Relaxed structures from a DFT study of the aqueous cleavage of the Si-Si bond of SiH(SiH3)2-SiH3 (a cluster model of silicon) by H2F3⁻; 3 further explicit waters

They can include metastable forms and fragments. Learned potentials proposed many of the starting structures.

The reactants' complex (3 F, 18 H, 3 O and 4 Si atoms, charge -1, singlet), relaxed in B3LYP-D4 in a continuum of water:
28
pbc="F F F"
Si -0.023 0.341 3.506
Si 0.012 -1.517 2.073
Si -2.131 -1.818 1.163
Si 1.739 -1.247 0.506
F 2.515 1.447 -2.953
F 1.169 -0.322 -3.471
F -2.903 -1.091 -2.838
O -0.926 1.788 -0.456
O 1.458 2.973 -1.053
O -0.81 -0.589 -1.747
H -1.016 0.16 4.598
H -0.402 1.555 2.731
H 1.312 0.579 4.117
H 0.327 -2.726 2.889
H -2.661 -0.552 0.6
H -3.046 -2.252 2.254
H -2.14 -2.867 0.111
H 1.68 -2.276 -0.563
H 3.037 -1.399 1.22
H 1.708 0.102 -0.105
H -0.068 -0.493 -2.396
H -2.017 -0.867 -2.381
H -0.959 1.692 0.508
H -0.066 2.247 -0.641
H 1.867 2.435 -1.776
H 1.35 3.86 -1.428
H 1.849 0.563 -3.214
H -0.854 0.272 -1.254

The products' complex (3 F, 18 H, 3 O and 4 Si atoms, charge -1, singlet), relaxed in B3LYP-D4 in a continuum of water:
28
pbc="F F F"
Si -1.29 -2.516 0.888
Si -0.071 -0.771 1.883
Si 1.709 0.293 0.769
Si 1.566 -2.902 -1.899
F 0.934 -1.786 2.878
F 0.167 3.991 2.644
F -1.236 0.371 0.806
O -1.249 3.019 0.932
O -1.265 0.604 -1.871
O -0.382 3.195 -1.651
H -0.79 -3.876 1.237
H -1.273 -2.414 -0.598
H -2.723 -2.457 1.3
H -0.671 -0.073 3.049
H 1.807 1.723 1.181
H 1.529 0.287 -0.707
H 3.03 -0.334 1.056
H 0.873 -4.186 -2.169
H 1.668 -2.697 -0.434
H 0.804 -1.788 -2.51
H -0.923 3.206 0.014
H -0.611 -0.013 -2.234
H -0.407 3.572 1.92
H -1.269 2.032 0.979
H 2.93 -2.945 -2.482
H -1.26 0.432 -0.901
H -0.677 2.271 -1.854
H -0.919 3.763 -2.224

An intermediate (3 F, 18 H, 3 O and 4 Si atoms, charge -1, singlet), relaxed in B3LYP-D4 in a continuum of water:
28
pbc="F F F"
Si -0.752 1.39 0.458
Si -1.364 -0.477 1.731
Si -1.6 -2.54 0.65
Si -3.758 0.028 1.42
F 3.982 0.646 0.063
F 0.51 -0.868 2.123
F 0.929 -1.245 -1.823
O 2.143 -1.332 0.211
O 3.006 2.354 -1.304
O 1.385 1.126 -3.009
H 0.707 1.67 0.353
H -1.386 2.622 1.012
H -1.275 1.236 -0.929
H -1.514 -0.375 3.211
H -0.349 -3.315 0.415
H -2.51 -3.425 1.435
H -2.251 -2.339 -0.676
H -4.191 1.284 2.121
H -4.68 -1.021 1.974
H -4.241 0.217 0.011
H 2.821 -0.619 0.203
H 1.203 0.236 -2.625
H 1.526 -1.136 0.979
H 1.469 -1.281 -0.901
H 3.558 1.395 -0.523
H 2.429 2.906 -0.752
H 2.394 1.909 -1.965
H 1.81 0.954 -3.863
